Relaxed structures: Fm-3m CoSi2(111) on P63/mmc CuS(0001)

1 cell of CoSi2(111) on 1 of CuS(0001), with [1-10] along [11-20]; the film is strained by +0.1% and +0.1% in the plane and +0.1% along its normal. The learned potential PET-MAD placed the film on the substrate, for up to three pairs of terminations. DFT then relaxed up to 6 Å on each side of the interface, with the rest of the substrate held and the rest of the film rigid, and the same atoms of each slab alone.

The interface (4 Co, 6 Cu, 6 S and 8 Si atoms), relaxed in r2SCAN+rVV10:
24
Lattice="3.755 0 0 -1.8775 3.2519 0 0 0 40.32" pbc="T T F"
S 1.871 1.079 7.012
Cu -0.006 2.163 6.998
Cu 1.881 1.081 9.288
S 1.879 3.248 10.029
S 0 0 12.126
Cu 0 2.168 12.821
Cu 1.877 1.084 15.144
S 0 2.168 15.144
Cu 0.059 2.146 17.469
S -1.821 3.232 18.144
S 0.006 0.011 20.242
Cu 1.895 1.091 21.107
Si 0.418 1.982 22.876
Co 2.292 0.899 23.558
Si -1.474 3.073 24.35
Si 2.29 0.901 25.853
Co -1.468 3.071 26.638
Si 0.407 1.989 27.374
Si -1.435 3.053 28.92
Co 0.44 1.968 29.687
Si 2.321 0.886 30.459
Si 0.442 1.968 31.984
Co 2.32 0.882 32.76
Si -1.437 3.053 33.376

The slab of P63/mmc CuS(0001) alone (6 Cu and 6 S atoms), relaxed in r2SCAN+rVV10:
12
Lattice="3.755 0 0 -1.8775 3.2519 0 0 0 26.88" pbc="T T F"
S 1.871 1.079 6.695
Cu -0.006 2.163 6.68
Cu 1.881 1.081 8.971
S 1.879 3.248 9.711
S 0 0 11.808
Cu 0 2.168 12.503
Cu 1.877 1.084 14.827
S 0 2.168 14.827
Cu 0.001 2.166 17.117
S 1.876 3.251 17.841
S -1.86 3.241 20.013
Cu 1.889 1.077 20.215

The strained slab of Fm-3m CoSi2(111) alone (4 Co and 8 Si atoms), relaxed in r2SCAN+rVV10:
12
Lattice="3.755 0 0 -1.8775 3.2519 0 0 0 24" pbc="T T F"
Si 0.432 1.984 6.782
Co 2.305 0.903 7.429
Si -1.453 3.072 8.179
Si 2.298 0.907 9.711
Co -1.462 3.079 10.477
Si 0.412 1.996 11.217
Si -1.439 3.065 12.764
Co 0.436 1.98 13.53
Si 2.317 0.897 14.303
Si 0.438 1.979 15.827
Co 2.316 0.894 16.603
Si -1.441 3.065 17.22

The interface (4 Co, 6 Cu, 6 S and 8 Si atoms), relaxed in r2SCAN+rVV10:
24
Lattice="3.755 0 0 -1.8775 3.2519 0 0 0 40.32" pbc="T T F"
Cu -0.025 2.156 7.085
S 1.853 3.238 7.283
S 3.732 0.001 9.47
Cu 1.853 1.084 10.157
S 1.877 1.084 12.465
Cu 0 2.168 12.465
Cu 1.877 1.084 14.788
S 0 0 15.483
S 3.74 0.01 17.587
Cu -0.025 2.183 18.209
S 0.348 2.009 20.454
Cu 2.221 0.928 21.114
Si -0.048 2.227 22.775
Co 1.825 1.145 23.572
Si 3.709 0.057 24.241
Si 1.799 1.16 25.824
Co 3.665 0.083 26.562
Si -0.093 2.253 27.304
Si 3.683 0.072 28.848
Co -0.075 2.239 29.615
Si 1.806 1.157 30.387
Si -0.072 2.239 31.912
Co 1.805 1.153 32.687
Si 3.681 0.072 33.304

The slab of P63/mmc CuS(0001) alone (6 Cu and 6 S atoms), relaxed in r2SCAN+rVV10:
12
Lattice="3.755 0 0 -1.8775 3.2519 0 0 0 26.88" pbc="T T F"
Cu -0.025 2.156 6.681
S 1.853 3.238 6.879
S 3.732 0.001 9.066
Cu 1.853 1.084 9.753
S 1.877 1.084 12.061
Cu 0 2.168 12.061
Cu 1.877 1.084 14.384
S 0 0 15.079
S 3.748 0.004 17.173
Cu 0.001 2.167 17.939
Cu 1.885 1.079 20.186
S 0.008 2.163 20.212
